Relaxed crystal structures

Rb2Ba2V3F12 (R-3m), relaxed in r2SCAN+U:
{"group": "R-3m", "cell": {"a": 5.853, "c": 29.904}, "sites": [["Rb", "6c", 0, 0, 0.1224], ["Ba", "6c", 0, 0, 0.2954], ["V", "3b", 0, 0, 0.5], ["V", "6c", 0, 0, 0.4126], ["F", "18h", 0.1609, 0.8391, 0.4565], ["F", "18h", 0.8438, 0.1562, 0.3718]]}

OsVF6 (P-1), relaxed in r2SCAN+U:
{"group": "P-1", "cell": {"a": 4.995, "b": 5.059, "c": 5.391, "alpha": 62.95, "beta": 63.04, "gamma": 60.75}, "sites": [["Os", "1a", 0, 0, 0], ["V", "1h", 0.5, 0.5, 0.5], ["F", "2i", 0.1189, 0.7465, 0.7487], ["F", "2i", 0.2539, 0.6044, 0.2543], ["F", "2i", 0.3912, 0.1089, 0.753]]}

V3Re2F15 (C2), relaxed in r2SCAN+U:
{"group": "C2", "cell": {"a": 9.717, "b": 5.591, "c": 11.88, "beta": 106.08}, "sites": [["V", "2a", 0, 0, 0], ["V", "4c", 0.1963, 0.9976, 0.5924], ["Re", "4c", 0.0988, 0.4943, 0.7958], ["F", "2b", 0, 0.021, 0.5], ["F", "4c", 0.0569, 0.7556, 0.8915], ["F", "4c", 0.0615, 0.2663, 0.908], ["F", "4c", 0.1039, 0.4773, 0.2942], ["F", "4c", 0.139, 0.7183, 0.682], ["F", "4c", 0.1447, 0.2228, 0.7091], ["F", "4c", 0.2001, 0.0064, 0.1137], ["F", "4c", 0.2474, 0.7811, 0.482]]}

V3Tc2F15 (P-1), relaxed in r2SCAN+U:
{"group": "P-1", "cell": {"a": 5.057, "b": 5.054, "c": 11.856, "alpha": 95.12, "beta": 92.48, "gamma": 119.55}, "sites": [["V", "1a", 0, 0, 0], ["Tc", "2i", 0.3885, 0.7332, 0.2008], ["V", "2i", 0.7779, 0.4651, 0.4018], ["F", "2i", 0.3285, 0.3734, 0.1023], ["F", "2i", 0.6882, 0.9929, 0.1036], ["F", "2i", 0.0704, -0.2646, 0.1023], ["F", "2i", 0.4504, 0.0972, 0.2975], ["F", "2i", 0.0805, 0.4692, 0.2951], ["F", "2i", 0.7088, 0.7292, 0.2972], ["F", "1h", 0.5, 0.5, 0.5], ["F", "2i", 0.8656, 0.2138, 0.4982]]}

V3Tc2F15 (C2), relaxed in r2SCAN+U:
{"group": "C2", "cell": {"a": 9.652, "b": 5.566, "c": 11.815, "beta": 106}, "sites": [["V", "2a", 0, 0, 0], ["V", "4c", 0.197, 0.9988, 0.5944], ["Tc", "4c", 0.099, 0.4959, 0.797], ["F", "2b", 0, 0.0148, 0.5], ["F", "4c", 0.056, 0.7541, 0.8938], ["F", "4c", 0.058, 0.2633, 0.9058], ["F", "4c", 0.1031, 0.4849, 0.2953], ["F", "4c", 0.1422, 0.7245, 0.6867], ["F", "4c", 0.1445, 0.2289, 0.7074], ["F", "4c", 0.2006, 0.0036, 0.1103], ["F", "4c", 0.2491, 0.7775, 0.4856]]}

V3Tc2F15 (P1), relaxed in r2SCAN+U:
{"group": "P1", "cell": {"a": 5.036, "b": 5.035, "c": 11.84, "alpha": 95.11, "beta": 92.54, "gamma": 119.31}, "sites": [["Tc", "1a", 0, 0, 0], ["V", "1a", 0.3882, 0.7319, 0.2019], ["V", "1a", 0.7716, 0.4602, 0.388], ["Tc", "1a", 0.2176, 0.5368, 0.5989], ["V", "1a", 0.6097, 0.2667, 0.7984], ["F", "1a", 0.3234, 0.3636, 0.0952], ["F", "1a", 0.6963, 0.9966, 0.0977], ["F", "1a", 0.0666, 0.7366, 0.0961], ["F", "1a", 0.4355, 0.0891, 0.2975], ["F", "1a", 0.0694, 0.4525, 0.2904], ["F", "1a", 0.707, 0.7258, 0.2953], ["F", "1a", 0.4975, 0.503, 0.4977], ["F", "1a", 0.8662, 0.2144, 0.4974], ["F", "1a", 0.1405, 0.7904, 0.5008], ["F", "1a", 0.5485, 0.8914, 0.695], ["F", "1a", 0.9274, 0.5475, 0.7007], ["F", "1a", 0.2786, 0.2733, 0.6963], ["F", "1a", 0.6783, 0.6412, 0.9032], ["F", "1a", 0.2997, -0.0001, 0.9011], ["F", "1a", 0.9369, 0.2601, 0.9023]]}
